Relaxed structures from a DFT study of RuCp2 adsorbed on bare Ir(111)

They can include metastable forms and reference structures, such as a clean host or a free molecule. Learned potentials proposed many of the starting structures, and made any amorphous part.

A slab (C10H10Ir64Ru), relaxed in r2SCAN+rVV10 with the first 32 atoms held:
85
Lattice="10.8437 0 0 -5.4218 9.3909 0 0 0 28" pbc="T T F"
Ir 0 1.565 5
Ir 2.711 1.565 5
Ir 5.422 1.565 5
Ir 8.133 1.565 5
Ir -1.355 3.913 5
Ir 1.355 3.913 5
Ir 4.066 3.913 5
Ir 6.777 3.913 5
Ir -2.711 6.261 5
Ir 0 6.261 5
Ir 2.711 6.261 5
Ir 5.422 6.261 5
Ir -4.066 8.608 5
Ir -1.355 8.608 5
Ir 1.355 8.608 5
Ir 4.066 8.608 5
Ir 1.355 0.783 7.213
Ir 4.066 0.783 7.213
Ir 6.777 0.783 7.213
Ir 9.488 0.783 7.213
Ir 0 3.13 7.213
Ir 2.711 3.13 7.213
Ir 5.422 3.13 7.213
Ir 8.133 3.13 7.213
Ir -1.355 5.478 7.213
Ir 1.355 5.478 7.213
Ir 4.066 5.478 7.213
Ir 6.777 5.478 7.213
Ir -2.711 7.826 7.213
Ir 0 7.826 7.213
Ir 2.711 7.826 7.213
Ir 5.422 7.826 7.213
Ir 0.023 0.012 9.429
Ir 4.064 2.341 9.38
Ir -1.356 2.351 9.381
Ir 1.357 2.356 9.401
Ir 6.785 2.351 9.382
Ir -2.687 4.703 9.423
Ir -0.003 4.694 9.432
Ir 2.707 4.692 9.388
Ir 5.435 4.694 9.385
Ir -4.053 7.034 9.387
Ir -1.353 7.03 9.432
Ir 1.356 7.04 9.378
Ir 4.07 7.035 9.38
Ir -2.698 9.38 9.399
Ir -0.002 9.38 9.391
Ir 2.71 9.388 9.381
Ir 2.737 1.571 11.546
Ir 8.088 1.556 11.545
Ir 5.396 6.236 11.548
Ir -4.122 8.606 11.547
Ir -0.044 1.521 11.578
Ir 5.421 1.574 11.555
Ir 1.409 3.927 11.645
Ir 4.082 3.906 11.551
Ir 6.754 3.902 11.564
Ir 0.033 6.278 11.616
Ir 2.707 6.262 11.55
Ir -1.336 8.628 11.64
Ir 1.359 8.603 11.552
Ir 4.038 8.586 11.556
Ir -1.344 3.885 11.752
Ir -2.731 6.283 11.77
H -0.333 1.758 13.479
C -0.377 2.91 13.478
C -3.008 7.426 13.619
H -3.997 7.951 13.608
C 0.963 3.579 13.667
C -1.8 8.341 13.664
Ru -1.166 5.519 13.8
H 1.753 2.907 14.026
H -2.021 9.347 14.051
C -1.255 3.402 14.566
C -0.873 7.594 14.574
C 0.656 4.664 14.651
H 8.63 2.959 14.801
C -2.857 6.481 14.755
H 0.122 7.953 14.806
H 1.428 5.317 15.039
H 7.174 5.871 15.129
C -0.493 4.258 15.405
C -1.658 6.806 15.457
H -0.744 4.529 16.419
H -1.393 6.497 16.458

A slab (C10H10Ir64Ru), relaxed in r2SCAN+rVV10 with the first 32 atoms held:
85
Lattice="10.8437 0 0 -5.4218 9.3909 0 0 0 28" pbc="T T F"
Ir 0 1.565 5
Ir 2.711 1.565 5
Ir 5.422 1.565 5
Ir 8.133 1.565 5
Ir -1.355 3.913 5
Ir 1.355 3.913 5
Ir 4.066 3.913 5
Ir 6.777 3.913 5
Ir -2.711 6.261 5
Ir 0 6.261 5
Ir 2.711 6.261 5
Ir 5.422 6.261 5
Ir -4.066 8.608 5
Ir -1.355 8.608 5
Ir 1.355 8.608 5
Ir 4.066 8.608 5
Ir 1.355 0.783 7.213
Ir 4.066 0.783 7.213
Ir 6.777 0.783 7.213
Ir 9.488 0.783 7.213
Ir 0 3.13 7.213
Ir 2.711 3.13 7.213
Ir 5.422 3.13 7.213
Ir 8.133 3.13 7.213
Ir -1.355 5.478 7.213
Ir 1.355 5.478 7.213
Ir 4.066 5.478 7.213
Ir 6.777 5.478 7.213
Ir -2.711 7.826 7.213
Ir 0 7.826 7.213
Ir 2.711 7.826 7.213
Ir 5.422 7.826 7.213
Ir -1.349 2.344 9.389
Ir 1.361 2.343 9.389
Ir 4.072 2.345 9.391
Ir 6.783 2.345 9.393
Ir -2.705 4.692 9.392
Ir 0.005 4.693 9.396
Ir 2.716 4.694 9.394
Ir 5.427 4.692 9.393
Ir -4.061 7.04 9.39
Ir -1.349 7.038 9.395
Ir 1.359 7.04 9.398
Ir 4.071 7.04 9.394
Ir -5.414 9.389 9.388
Ir -2.706 9.388 9.39
Ir 0.007 9.388 9.394
Ir 2.716 9.388 9.395
Ir 0.004 1.562 11.565
Ir 2.716 1.562 11.565
Ir 5.427 1.567 11.565
Ir 8.139 1.566 11.564
Ir -1.355 3.906 11.563
Ir 1.362 3.901 11.559
Ir 4.074 3.907 11.565
Ir 6.782 3.91 11.567
Ir -2.712 6.256 11.563
Ir -0.001 6.253 11.576
Ir 2.724 6.255 11.567
Ir 5.43 6.258 11.565
Ir -4.061 8.605 11.564
Ir -1.358 8.611 11.559
Ir 1.363 8.613 11.569
Ir 4.078 8.609 11.56
H 1.834 4.783 14.544
H -0.7 5.722 14.466
C 0.199 6.321 14.48
C 0.257 7.755 14.53
H -0.589 8.425 14.489
C 1.543 5.823 14.559
C 2.43 6.946 14.606
C 1.637 8.141 14.582
H 2.013 9.152 14.62
H 3.508 6.904 14.651
Ru 1.128 6.97 16.36
H -0.791 5.575 18.059
C 0.074 6.219 18.113
C 0.056 7.647 18.131
H -0.823 8.271 18.101
H 1.78 4.769 18.165
C 1.435 5.791 18.166
C 2.261 6.957 18.219
C 1.409 8.103 18.198
H 1.73 9.132 18.224
H 3.339 6.969 18.264

A slab (C10H10Ir64Ru), relaxed in r2SCAN+rVV10 with the first 32 atoms held:
85
Lattice="10.8437 0 0 -5.4218 9.3909 0 0 0 28" pbc="T T F"
Ir 0 1.565 5
Ir 2.711 1.565 5
Ir 5.422 1.565 5
Ir 8.133 1.565 5
Ir -1.355 3.913 5
Ir 1.355 3.913 5
Ir 4.066 3.913 5
Ir 6.777 3.913 5
Ir -2.711 6.261 5
Ir 0 6.261 5
Ir 2.711 6.261 5
Ir 5.422 6.261 5
Ir -4.066 8.608 5
Ir -1.355 8.608 5
Ir 1.355 8.608 5
Ir 4.066 8.608 5
Ir 1.355 0.783 7.213
Ir 4.066 0.783 7.213
Ir 6.777 0.783 7.213
Ir 9.488 0.783 7.213
Ir 0 3.13 7.213
Ir 2.711 3.13 7.213
Ir 5.422 3.13 7.213
Ir 8.133 3.13 7.213
Ir -1.355 5.478 7.213
Ir 1.355 5.478 7.213
Ir 4.066 5.478 7.213
Ir 6.777 5.478 7.213
Ir -2.711 7.826 7.213
Ir 0 7.826 7.213
Ir 2.711 7.826 7.213
Ir 5.422 7.826 7.213
Ir 5.419 0.005 9.407
Ir 8.139 0.001 9.385
Ir -1.35 2.342 9.386
Ir 1.381 2.331 9.412
Ir 4.077 2.334 9.407
Ir 6.776 2.339 9.404
Ir -2.705 4.688 9.384
Ir 0.001 4.689 9.384
Ir 2.721 4.69 9.387
Ir 5.432 4.691 9.383
Ir -4.063 7.048 9.394
Ir 1.361 7.043 9.388
Ir 4.075 7.041 9.388
Ir -1.352 7.06 9.409
Ir -5.411 9.38 9.396
Ir -2.714 9.382 9.415
Ir -0.002 1.576 11.544
Ir 4.058 3.927 11.544
Ir -2.697 6.246 11.543
Ir 1.365 8.592 11.545
Ir 8.155 1.534 11.58
Ir 2.709 1.566 11.615
Ir 5.441 1.572 11.645
Ir -1.322 3.929 11.587
Ir 1.355 3.921 11.562
Ir 6.753 3.943 11.579
Ir 2.68 6.242 11.595
Ir 5.444 6.236 11.588
Ir 0.01 6.254 11.562
Ir -4.071 8.601 11.642
Ir -1.353 8.604 11.616
Ir 4.049 8.632 11.587
H 8.135 3.142 12.581
H 4.093 7.031 12.582
C 5.218 1.45 13.613
C -3.857 8.735 13.61
H 0.592 1.308 14.124
H 4.008 3.277 14.131
H -2.645 6.915 14.143
H 0.766 8.881 14.145
C 1.176 0.457 14.448
C 5.603 0.344 14.461
Ru 3.39 0.402 14.452
C 4.452 2.345 14.453
C -3.092 7.848 14.459
C 1.654 0.234 15.764
C 5.118 0.576 15.773
C 4.404 1.817 15.768
C -3.052 8.385 15.771
H 1.509 0.888 16.61
H 3.911 2.269 16.615
H -2.562 7.94 16.623
H -0.164 9.319 16.625

A slab (C10H10Ir64Ru), relaxed in rev-vdW-DF2 with the first 32 atoms held:
85
Lattice="10.9141 0 0 -5.4571 9.4519 0 0 0 28.182" pbc="T T F"
Ir 0 1.575 5.033
Ir 2.729 1.575 5.033
Ir 5.457 1.575 5.033
Ir 8.186 1.575 5.033
Ir -1.364 3.938 5.033
Ir 1.364 3.938 5.033
Ir 4.092 3.938 5.033
Ir 6.821 3.938 5.033
Ir -2.729 6.302 5.033
Ir 0 6.302 5.033
Ir 2.729 6.302 5.033
Ir 5.457 6.302 5.033
Ir -4.092 8.664 5.033
Ir -1.364 8.664 5.033
Ir 1.364 8.664 5.033
Ir 4.092 8.664 5.033
Ir 1.364 0.788 7.26
Ir 4.092 0.788 7.26
Ir 6.821 0.788 7.26
Ir 9.55 0.788 7.26
Ir 0 3.15 7.26
Ir 2.729 3.15 7.26
Ir 5.457 3.15 7.26
Ir 8.186 3.15 7.26
Ir -1.364 5.514 7.26
Ir 1.364 5.514 7.26
Ir 4.092 5.514 7.26
Ir 6.821 5.514 7.26
Ir -2.729 7.877 7.26
Ir 0 7.877 7.26
Ir 2.729 7.877 7.26
Ir 5.457 7.877 7.26
Ir -1.363 2.372 9.447
Ir 4.091 2.357 9.442
Ir 6.83 2.365 9.444
Ir 5.47 4.721 9.448
Ir -4.084 7.076 9.443
Ir 1.364 7.084 9.441
Ir 4.093 7.077 9.438
Ir 2.73 9.45 9.444
Ir 0.025 0.001 9.479
Ir 1.364 2.372 9.457
Ir -2.705 4.734 9.486
Ir -0.005 4.723 9.496
Ir 2.721 4.721 9.452
Ir -1.364 7.076 9.494
Ir -2.714 9.44 9.462
Ir -0.002 9.442 9.453
Ir -0.028 1.528 11.612
Ir 2.746 1.587 11.62
Ir 5.46 1.586 11.63
Ir 8.155 1.571 11.624
Ir 4.104 3.928 11.629
Ir 6.801 3.922 11.641
Ir 2.723 6.3 11.626
Ir 5.425 6.271 11.621
Ir 4.061 8.646 11.631
Ir -4.158 8.653 11.637
Ir 1.37 8.661 11.63
Ir 1.395 3.935 11.721
Ir 0.037 6.313 11.691
Ir -1.328 8.69 11.711
Ir -2.751 6.327 11.843
Ir -1.347 3.908 11.855
C -3.104 7.621 13.591
H -4.087 8.218 13.588
H -0.543 1.967 13.712
C -0.494 3.09 13.723
C -1.859 8.47 13.744
C 0.907 3.679 13.756
Ru -1.224 5.654 13.887
H 3.402 0.048 14.099
H 1.677 2.981 14.14
C 0.732 4.864 14.659
C -3.078 6.625 14.694
C -1.039 7.681 14.72
C -1.233 3.706 14.857
H 1.55 5.55 14.883
H 6.977 6.011 14.963
H -0.071 8.037 15.079
H 8.742 3.308 15.243
C -1.938 6.886 15.51
C -0.345 4.588 15.553
H -1.801 6.554 16.537
H -0.469 4.973 16.563

A slab (C10H10Ir64Ru), relaxed in vdW-DF2 with the first 32 atoms held:
85
Lattice="11.2731 0 0 -5.6365 9.7628 0 0 0 29.1088" pbc="T T F"
Ir 0 1.627 5.198
Ir 2.818 1.627 5.198
Ir 5.637 1.627 5.198
Ir 8.455 1.627 5.198
Ir -1.409 4.068 5.198
Ir 1.409 4.068 5.198
Ir 4.227 4.068 5.198
Ir 7.045 4.068 5.198
Ir -2.818 6.509 5.198
Ir 0 6.509 5.198
Ir 2.818 6.509 5.198
Ir 5.637 6.509 5.198
Ir -4.227 8.949 5.198
Ir -1.409 8.949 5.198
Ir 1.409 8.949 5.198
Ir 4.227 8.949 5.198
Ir 1.409 0.814 7.499
Ir 4.227 0.814 7.499
Ir 7.045 0.814 7.499
Ir 9.864 0.814 7.499
Ir 0 3.254 7.499
Ir 2.818 3.254 7.499
Ir 5.637 3.254 7.499
Ir 8.455 3.254 7.499
Ir -1.409 5.695 7.499
Ir 1.409 5.695 7.499
Ir 4.227 5.695 7.499
Ir 7.045 5.695 7.499
Ir -2.818 8.136 7.499
Ir 0 8.136 7.499
Ir 2.818 8.136 7.499
Ir 5.637 8.136 7.499
Ir 0.008 0.003 9.744
Ir 8.443 0.003 9.748
Ir 4.225 2.438 9.744
Ir 1.41 7.32 9.742
Ir 4.226 7.307 9.748
Ir 7.056 2.45 9.755
Ir -1.414 2.469 9.756
Ir 1.402 2.463 9.758
Ir -2.792 4.898 9.8
Ir -0.011 4.89 9.809
Ir 2.799 4.873 9.766
Ir 5.653 4.882 9.76
Ir -4.205 7.301 9.755
Ir -1.401 7.303 9.808
Ir -2.801 9.742 9.762
Ir -0.016 9.748 9.77
Ir -0.029 1.563 11.948
Ir -4.307 8.96 11.948
Ir 2.834 1.637 11.988
Ir 5.638 1.641 12.015
Ir 8.43 1.626 12.007
Ir 4.243 4.057 12.009
Ir 7.037 4.063 12.032
Ir 2.809 6.508 12.007
Ir 5.612 6.491 12.01
Ir 1.411 8.944 12.011
Ir 4.196 8.933 12.009
Ir 1.429 4.045 12.149
Ir 0.036 6.527 12.071
Ir -1.424 8.975 12.137
Ir -1.393 4.016 12.384
Ir -2.863 6.542 12.386
C -1.949 8.726 14.24
H -0.636 2.141 14.303
C -0.49 3.223 14.33
C 0.95 3.738 14.251
C -3.113 7.734 14.314
H -4.124 8.15 14.285
Ru -1.086 5.893 14.393
H -2.216 9.745 14.544
H 1.701 2.999 14.558
C 0.924 4.927 15.171
C -0.937 8.111 15.167
H 1.788 5.553 15.344
H 0.034 8.552 15.348
C -1.119 3.915 15.479
C -2.833 6.844 15.465
H -2.047 3.591 15.93
H -3.579 6.2 15.911
C -0.15 4.772 16.09
C -1.613 7.26 16.085
H -0.218 5.209 17.074
H -1.276 6.986 17.072

A slab (C10H10Ir64Ru), relaxed in rev-vdW-DF2 with the first 32 atoms held:
85
Lattice="10.9141 0 0 -5.4571 9.4519 0 0 0 28.182" pbc="T T F"
Ir 0 1.575 5.033
Ir 2.729 1.575 5.033
Ir 5.457 1.575 5.033
Ir 8.186 1.575 5.033
Ir -1.364 3.938 5.033
Ir 1.364 3.938 5.033
Ir 4.092 3.938 5.033
Ir 6.821 3.938 5.033
Ir -2.729 6.302 5.033
Ir 0 6.302 5.033
Ir 2.729 6.302 5.033
Ir 5.457 6.302 5.033
Ir -4.092 8.664 5.033
Ir -1.364 8.664 5.033
Ir 1.364 8.664 5.033
Ir 4.092 8.664 5.033
Ir 1.364 0.788 7.26
Ir 4.092 0.788 7.26
Ir 6.821 0.788 7.26
Ir 9.55 0.788 7.26
Ir 0 3.15 7.26
Ir 2.729 3.15 7.26
Ir 5.457 3.15 7.26
Ir 8.186 3.15 7.26
Ir -1.364 5.514 7.26
Ir 1.364 5.514 7.26
Ir 4.092 5.514 7.26
Ir 6.821 5.514 7.26
Ir -2.729 7.877 7.26
Ir 0 7.877 7.26
Ir 2.729 7.877 7.26
Ir 5.457 7.877 7.26
Ir 8.191 0.001 9.446
Ir -1.359 2.358 9.447
Ir -2.724 4.718 9.445
Ir 0.001 4.72 9.445
Ir 2.737 4.721 9.448
Ir 5.467 4.722 9.444
Ir 1.369 7.088 9.448
Ir 4.101 7.087 9.45
Ir 5.453 0.006 9.469
Ir 1.389 2.347 9.471
Ir 4.103 2.349 9.469
Ir 6.818 2.354 9.465
Ir -4.09 7.094 9.456
Ir -1.361 7.106 9.47
Ir -5.446 9.441 9.459
Ir -2.732 9.443 9.477
Ir -0.002 1.586 11.62
Ir 1.364 3.946 11.638
Ir 4.084 3.951 11.619
Ir -2.714 6.284 11.617
Ir 0.009 6.294 11.638
Ir 1.375 8.647 11.618
Ir 8.208 1.543 11.655
Ir 2.725 1.578 11.691
Ir 5.475 1.579 11.719
Ir -1.331 3.953 11.662
Ir 6.795 3.967 11.655
Ir 2.697 6.282 11.669
Ir 5.48 6.275 11.663
Ir -4.097 8.655 11.716
Ir -1.361 8.659 11.694
Ir 4.076 8.689 11.662
H 8.185 3.163 12.667
H 4.121 7.076 12.666
C 5.253 1.439 13.696
C -3.866 8.777 13.692
H 0.617 1.294 14.225
H 4.034 3.268 14.229
H -2.654 6.937 14.208
H 0.786 8.923 14.213
C 5.649 0.324 14.538
C 1.207 0.435 14.543
Ru 3.428 0.374 14.538
C 4.484 2.328 14.547
C -3.097 7.878 14.534
C 1.691 0.199 15.861
C 5.167 0.547 15.858
C 4.445 1.789 15.864
C -3.051 8.405 15.855
H 1.546 0.849 16.72
H 3.954 2.24 16.723
H -2.559 7.944 16.709
H -0.138 9.343 16.713

A slab (C10H10Ir64Ru), relaxed in vdW-DF2 with the first 32 atoms held:
85
Lattice="11.2731 0 0 -5.6365 9.7628 0 0 0 29.1088" pbc="T T F"
Ir 0 1.627 5.198
Ir 2.818 1.627 5.198
Ir 5.637 1.627 5.198
Ir 8.455 1.627 5.198
Ir -1.409 4.068 5.198
Ir 1.409 4.068 5.198
Ir 4.227 4.068 5.198
Ir 7.045 4.068 5.198
Ir -2.818 6.509 5.198
Ir 0 6.509 5.198
Ir 2.818 6.509 5.198
Ir 5.637 6.509 5.198
Ir -4.227 8.949 5.198
Ir -1.409 8.949 5.198
Ir 1.409 8.949 5.198
Ir 4.227 8.949 5.198
Ir 1.409 0.814 7.499
Ir 4.227 0.814 7.499
Ir 7.045 0.814 7.499
Ir 9.864 0.814 7.499
Ir 0 3.254 7.499
Ir 2.818 3.254 7.499
Ir 5.637 3.254 7.499
Ir 8.455 3.254 7.499
Ir -1.409 5.695 7.499
Ir 1.409 5.695 7.499
Ir 4.227 5.695 7.499
Ir 7.045 5.695 7.499
Ir -2.818 8.136 7.499
Ir 0 8.136 7.499
Ir 2.818 8.136 7.499
Ir 5.637 8.136 7.499
Ir -0.006 4.875 9.744
Ir 2.826 4.876 9.747
Ir 5.646 4.882 9.747
Ir 1.41 7.325 9.747
Ir 5.633 0.018 9.78
Ir 8.46 0.003 9.75
Ir 1.434 2.422 9.773
Ir 4.243 2.424 9.778
Ir 7.035 2.431 9.783
Ir 9.864 2.434 9.752
Ir 8.453 4.874 9.751
Ir -4.227 7.337 9.771
Ir -1.412 7.345 9.772
Ir 4.239 7.326 9.759
Ir -5.623 9.748 9.772
Ir -2.827 9.754 9.785
Ir -0.003 1.649 11.996
Ir 8.486 1.573 12.038
Ir -1.369 4.089 12.047
Ir 1.402 4.076 12.013
Ir 4.212 4.099 11.995
Ir 6.997 4.123 12.037
Ir -2.797 6.492 11.999
Ir 0.002 6.499 12.012
Ir 2.767 6.48 12.01
Ir 1.429 8.923 11.996
Ir 2.816 1.645 12.054
Ir 5.642 6.487 12.068
Ir -1.392 8.941 12.053
Ir 4.204 8.967 12.072
Ir 5.66 1.639 12.168
Ir -4.204 8.959 12.155
H 8.455 3.273 12.987
H 4.751 7.613 13.165
C 5.432 1.518 14.188
C -3.964 9.112 14.174
H 0.68 1.306 14.712
H 4.238 3.357 14.729
H -2.766 7.28 14.73
H 0.783 9.326 14.741
C 1.263 0.455 15.028
C 4.681 2.426 15.044
C -3.213 8.212 15.038
Ru 3.55 0.439 15.079
C 5.836 0.416 15.05
C 1.709 0.212 16.36
C 5.381 0.666 16.378
C 4.664 1.913 16.374
C -3.208 8.73 16.367
H 5.552 0.035 17.237
H 1.528 0.847 17.215
H 4.202 2.383 17.229
H -2.752 8.264 17.227
